Relaxed surfaces of BIr7Os2 (P-6m2)

Miller indices refer to the conventional cell with roughly a = 2.7 Å, c = 20.6 Å. A slab's termination, or an adsorbate's site, needn't be the most stable one. Unless it was free, the lattice is the bulk crystal's, which may come from another functional.

A (0001) slab (BIr7Os2), relaxed in r2SCAN with the first 5 atoms held:
10
Lattice="2.7315 0 0 -1.3657 2.3655 0 0 0 32.8732" pbc="T T F"
Ir 0 1.577 12.464
Ir 1.366 0.789 14.687
Os 0 0 16.868
Ir 0 1.577 19.074
Os 0 0 21.279
Ir 0 0 7.145
B 0 1.577 8.6
Ir 0 0 10.16
Ir 1.366 0.789 23.446
Ir 0 1.577 25.647
